Relaxed surfaces of Fe6NiGaN2 (Fm-3m)

Miller indices refer to the conventional cell with roughly a = 7.6 Å. A slab's termination, or an adsorbate's site, needn't be the most stable one. Unless it was free, the lattice is the bulk crystal's, which may come from another functional.

A (100) slab (18 Fe, 3 Ga, 6 N and 3 Ni atoms, net moment 50.1 μB), relaxed in r2SCAN with the first 14 atoms held:
30
Lattice="5.3462 0 0 0 5.3462 0 0 0 23.5909" pbc="T T F"
Ga 2.673 2.673 5.624
Fe 2.673 0 5.722
Fe 0 2.673 5.722
Ni 0 0 6.107
N 2.673 0 7.713
Fe 1.353 1.353 7.694
Fe 3.993 1.353 7.694
N 0 2.673 7.713
Fe 1.353 3.993 7.694
Fe 3.993 3.993 7.694
Ga 0 0 9.6
Fe 2.673 0 9.6
Fe 0 2.673 9.6
Ni 2.673 2.673 9.6
N 2.673 0 11.495
Fe 1.334 1.334 11.493
Fe 4.012 1.334 11.493
N 0 2.673 11.495
Fe 1.334 4.012 11.493
Fe 4.012 4.012 11.493
Ni 0 0 13.435
Fe 2.673 0 13.414
Fe 0 2.673 13.414
Ga 2.673 2.673 13.353
Fe 1.31 1.31 15.117
Fe 4.036 1.31 15.117
Fe 1.31 4.036 15.117
Fe 4.036 4.036 15.117
N 2.673 0 15.428
N 0 2.673 15.428

A (100) slab with N added as an adsorbate (36 Fe, 6 Ga, 13 N and 6 Ni atoms, net moment 99.7 μB), relaxed in r2SCAN with the first 32 atoms held:
61
Lattice="5.3462 5.3462 0 -5.3462 5.3462 0 0 0 23.5909" pbc="T T F"
N 0 2.673 5.667
N -2.673 5.346 5.667
N 2.673 5.346 5.667
N 0 8.019 5.667
Fe -1.31 1.31 5.979
Fe 1.31 1.31 5.979
Fe -4.036 4.036 5.979
Fe -1.31 4.036 5.979
Fe 1.31 4.036 5.979
Fe 4.036 4.036 5.979
Fe -1.31 6.656 5.979
Fe 1.31 6.656 5.979
Ni 0 0 7.661
Ga -2.673 2.673 7.74
Fe 0 2.673 7.682
Ga 2.673 2.673 7.74
Fe -2.673 5.346 7.682
Ni 0 5.346 7.661
Fe 2.673 5.346 7.682
Fe 0 8.019 7.682
Fe -1.337 1.337 9.6
Fe 1.337 1.337 9.6
N 0 2.673 9.6
Fe -4.01 4.01 9.6
Fe -1.337 4.01 9.6
Fe 1.337 4.01 9.6
Fe 4.01 4.01 9.6
N -2.673 5.346 9.6
N 2.673 5.346 9.6
Fe -1.337 6.683 9.6
Fe 1.337 6.683 9.6
N 0 8.019 9.6
Ga -0.001 0.001 11.499
Ni -2.642 2.642 11.51
Fe 0.042 2.642 11.506
Ni 2.668 2.678 11.501
Fe -2.707 5.284 11.486
Ga 0.007 5.339 11.462
Fe 2.704 5.305 11.506
Fe 0.063 8.054 11.486
Fe -1.378 6.724 13.247
N -2.685 5.334 13.348
N 0.012 8.032 13.348
N 0 2.657 13.407
Fe -1.37 3.961 13.363
Fe 1.326 4.021 13.374
N 2.689 5.346 13.407
Fe -3.964 6.728 13.448
Fe 1.386 6.716 13.363
Fe -1.381 9.31 13.448
Fe -1.25 1.25 13.457
Fe -4 4 13.494
Ni -0.178 5.524 14.979
Ni -0.001 0.001 15.123
Fe -0.048 3.2 15.343
Fe 2.146 5.395 15.343
Ga 2.611 2.735 15.446
Fe -2.638 5.478 15.358
Fe -0.131 7.984 15.358
Ga -2.611 2.611 15.505
N -4.047 4.047 15.571

A (100) slab with O added as an adsorbate (36 Fe, 6 Ga, 12 N, 6 Ni and 1 O atoms, net moment 100.6 μB), relaxed in r2SCAN with the first 32 atoms held:
61
Lattice="5.3462 5.3462 0 -5.3462 5.3462 0 0 0 23.5909" pbc="T T F"
N 0 2.673 5.667
N -2.673 5.346 5.667
N 2.673 5.346 5.667
N 0 8.019 5.667
Fe -1.31 1.31 5.979
Fe 1.31 1.31 5.979
Fe -4.036 4.036 5.979
Fe -1.31 4.036 5.979
Fe 1.31 4.036 5.979
Fe 4.036 4.036 5.979
Fe -1.31 6.656 5.979
Fe 1.31 6.656 5.979
Ni 0 0 7.661
Ga -2.673 2.673 7.74
Fe 0 2.673 7.682
Ga 2.673 2.673 7.74
Fe -2.673 5.346 7.682
Ni 0 5.346 7.661
Fe 2.673 5.346 7.682
Fe 0 8.019 7.682
Fe -1.337 1.337 9.6
Fe 1.337 1.337 9.6
N 0 2.673 9.6
Fe -4.01 4.01 9.6
Fe -1.337 4.01 9.6
Fe 1.337 4.01 9.6
Fe 4.01 4.01 9.6
N -2.673 5.346 9.6
N 2.673 5.346 9.6
Fe -1.337 6.683 9.6
Fe 1.337 6.683 9.6
N 0 8.019 9.6
Ga -0.044 0.044 11.413
Ni -2.619 2.619 11.484
Fe 0.024 2.689 11.515
Ni 2.664 2.682 11.519
Ga 0.008 5.338 11.499
Fe 2.657 5.322 11.515
Fe -2.615 5.393 11.492
Fe -0.047 7.961 11.492
Fe -4.041 4.041 12.937
Fe -1.368 6.715 13.345
Fe -1.203 1.203 13.401
N -0.004 2.661 13.422
Fe 1.3 4.047 13.404
N -2.699 5.321 13.4
N 2.686 5.35 13.422
N 0.025 8.046 13.4
Fe -1.437 3.911 13.465
Fe -3.93 6.751 13.506
Fe 1.435 6.783 13.465
Fe -1.405 9.277 13.506
Ni -5.216 5.216 15.005
Ni -0.149 5.495 15.013
Fe -0.027 3.175 15.375
Fe 2.171 5.373 15.375
Fe -2.606 5.459 15.414
Fe -0.113 7.952 15.414
Ga -2.597 2.597 15.541
Ga 2.627 2.72 15.488
O -3.994 3.994 15.926

A (100) slab (36 Fe, 6 Ga, 12 N and 6 Ni atoms, net moment 100.1 μB), relaxed in r2SCAN with the first 32 atoms held:
60
Lattice="5.3462 5.3462 0 -5.3462 5.3462 0 0 0 23.5909" pbc="T T F"
N 0 2.673 5.667
N -2.673 5.346 5.667
N 2.673 5.346 5.667
N 0 8.019 5.667
Fe -1.31 1.31 5.979
Fe 1.31 1.31 5.979
Fe -4.036 4.036 5.979
Fe -1.31 4.036 5.979
Fe 1.31 4.036 5.979
Fe 4.036 4.036 5.979
Fe -1.31 6.656 5.979
Fe 1.31 6.656 5.979
Ni 0 0 7.661
Ga -2.673 2.673 7.74
Fe 0 2.673 7.682
Ga 2.673 2.673 7.74
Fe -2.673 5.346 7.682
Ni 0 5.346 7.661
Fe 2.673 5.346 7.682
Fe 0 8.019 7.682
Fe -1.337 1.337 9.6
Fe 1.337 1.337 9.6
N 0 2.673 9.6
Fe -4.01 4.01 9.6
Fe -1.337 4.01 9.6
Fe 1.337 4.01 9.6
Fe 4.01 4.01 9.6
N -2.673 5.346 9.6
N 2.673 5.346 9.6
Fe -1.337 6.683 9.6
Fe 1.337 6.683 9.6
N 0 8.019 9.6
Ni -2.647 2.647 11.489
Fe 0.003 2.616 11.527
Ni 2.624 2.723 11.504
Ga -5.345 5.345 11.517
Fe -2.714 5.33 11.473
Ga 0.003 5.344 11.459
Fe 2.73 5.343 11.527
Fe 0.016 8.061 11.473
Fe -1.425 6.771 13.223
Fe -1.368 3.994 13.305
N -2.684 5.357 13.343
Fe 1.352 6.714 13.305
N -0.011 8.03 13.343
N -0.012 2.666 13.438
Fe -3.922 3.922 13.403
Fe 1.304 4.043 13.426
N 2.68 5.358 13.438
Fe 1.349 1.364 13.486
Fe 3.982 3.998 13.486
Fe -1.293 1.293 13.623
Ni -0.233 5.579 14.94
Ni -5.167 5.167 14.97
Fe -2.666 5.384 15.347
Fe -0.037 8.012 15.347
Ga 2.637 2.709 15.417
Fe -0.116 3.279 15.35
Fe 2.068 5.462 15.35
Ga -2.701 2.701 15.455

A (111) slab (18 Fe, 3 Ga, 6 N and 3 Ni atoms, net moment 50 μB), relaxed in r2SCAN with the first 10 atoms held:
30
Lattice="5.3462 0 0 -2.6731 4.63 0 0 0 26.1442" pbc="T T F"
Fe 0 1.543 11.435
Ga 2.673 1.543 11.435
Fe -1.337 3.858 11.435
Fe 1.337 3.858 11.435
N 0 0 12.526
Fe 1.337 0.772 13.618
Fe 4.01 0.772 13.618
Ni 0 3.087 13.618
Fe 2.673 3.087 13.618
N 2.673 1.543 14.709
Ga 0 3.087 6.762
Fe 1.222 0.705 7.137
Fe 4.125 0.705 7.137
Fe 2.673 3.219 7.137
N 2.673 1.543 8.082
Ni 0 0 9.213
Fe 2.673 0.024 9.266
Fe 1.357 2.303 9.266
Fe 3.989 2.303 9.266
N 0 3.087 10.322
Fe -1.315 2.328 15.808
Fe 1.315 2.328 15.808
Fe 0 4.605 15.808
Ga 0 0 15.854
N 0 3.087 17.015
Ni 2.673 1.543 17.784
Fe 0 1.532 18.15
Fe -1.346 3.864 18.15
Fe 1.346 3.864 18.15
N 0 0 19.143

A (311) slab (30 Fe, 5 Ga, 10 N and 5 Ni atoms, net moment 81.9 μB), relaxed in r2SCAN with the first 20 atoms held:
50
Lattice="5.3462 0 0 -2.6731 8.8657 0 0 0 24.9683" pbc="T T F"
Fe 0 4.03 10.489
Ni 2.673 4.03 10.489
Fe -1.337 8.463 10.489
Fe 1.337 8.463 10.489
N 2.673 0.806 11.059
Fe 1.337 2.015 11.629
Fe 4.01 2.015 11.629
Ga 0 6.448 11.629
Fe 2.673 6.448 11.629
N 0 3.224 12.199
Ni 0 0 12.769
Fe 2.673 0 12.769
Fe -1.337 4.433 12.769
Fe 1.337 4.433 12.769
N 2.673 5.642 13.339
Fe 0 2.418 13.909
Ga 2.673 2.418 13.909
Fe -1.337 6.851 13.909
Fe 1.337 6.851 13.909
N 0 8.06 14.479
Ga 2.673 5.587 6.932
Fe 0 6.071 7.246
Fe 1.321 0.927 7.435
Fe 4.026 0.927 7.435
N 2.673 2.311 7.416
Fe 2.673 7.817 8.041
Fe 1.446 3.622 8.088
Fe 3.9 3.622 8.088
Ni 0 8.06 8.391
N 0 4.735 8.704
Ga 0 1.638 9.427
Fe 2.673 1.721 9.357
Fe -1.331 5.974 9.362
Fe 1.331 5.974 9.362
N 2.673 7.22 9.902
Fe 1.307 0.448 15.005
Fe 4.04 0.448 15.005
Fe 2.673 4.741 15.036
Ni 0 4.817 15.067
N 0 1.751 15.636
Ga 2.673 7.299 16.117
Fe 1.367 2.883 16.331
Fe 3.979 2.883 16.331
Fe 0 7.479 16.384
Ni 2.673 0.947 16.972
N 2.673 4.096 16.955
Fe -1.325 5.439 17.044
Fe 1.325 5.439 17.044
Fe 0 0.652 17.164
N 0 6.393 17.83

A (210) slab (42 Fe, 7 Ga, 14 N and 7 Ni atoms, net moment 116.9 μB), relaxed in r2SCAN with the first 30 atoms held:
70
Lattice="7.5607 0 0 -3.7804 8.4531 0 0 0 25.1291" pbc="T T F"
Fe 0 2.536 10.451
N 1.89 2.536 10.451
Fe 3.78 2.536 10.451
N 5.671 2.536 10.451
Fe -1.89 6.763 10.451
Fe 1.89 6.763 10.451
Ni 0 0 11.297
Ga 3.78 0 11.297
Fe -1.89 4.227 11.297
Fe 1.89 4.227 11.297
Fe 1.89 1.691 12.142
Fe 5.671 1.691 12.142
N -1.89 5.917 12.142
Fe 0 5.917 12.142
N 1.89 5.917 12.142
Fe 3.78 5.917 12.142
Ga 0 3.381 12.987
Ni 3.78 3.381 12.987
Fe -1.89 7.608 12.987
Fe 1.89 7.608 12.987
Fe 0 0.845 13.833
N 1.89 0.845 13.833
Fe 3.78 0.845 13.833
N 5.671 0.845 13.833
Fe -1.89 5.072 13.833
Fe 1.89 5.072 13.833
Fe 1.89 2.536 14.678
Fe 5.671 2.536 14.678
Ni 0 6.763 14.678
Ga 3.78 6.763 14.678
Fe 0 4.072 7.018
N 1.898 4.239 6.976
N 5.662 4.239 6.976
Fe 3.78 3.878 7.086
Fe 2.229 0.456 7.283
Fe 5.332 0.456 7.283
Ga 0 1.585 7.693
Ni 3.78 1.83 8.219
Fe -1.9 5.645 8.213
Fe 1.9 5.645 8.213
Fe 1.728 3.207 8.616
Fe 5.833 3.207 8.616
N -1.898 7.496 8.612
N 1.898 7.496 8.612
Fe 0 7.574 8.729
Fe 3.78 7.631 8.755
Fe 1.83 0.764 9.646
Fe 5.731 0.764 9.646
Ni 0 5.026 9.576
Ga 3.78 5.007 9.661
Fe 3.78 4.1 15.428
Fe 0 4.289 15.414
N -1.883 4.255 15.531
N 1.883 4.255 15.531
Fe -1.969 8.355 15.503
Fe 1.969 8.355 15.503
Ni 0 1.745 16.231
Fe -1.786 5.952 16.48
Fe 1.786 5.952 16.48
Fe 0 7.899 17.046
Fe 3.78 7.384 17.237
Fe 1.61 3.452 17.264
Fe 5.951 3.452 17.264
N -1.893 7.649 17.348
N 1.893 7.649 17.348
Ni 3.78 4.86 17.613
Fe 1.65 1.039 17.668
Fe 5.911 1.039 17.668
Ga 3.78 2.312 17.76
Ga 0 5.117 18.138
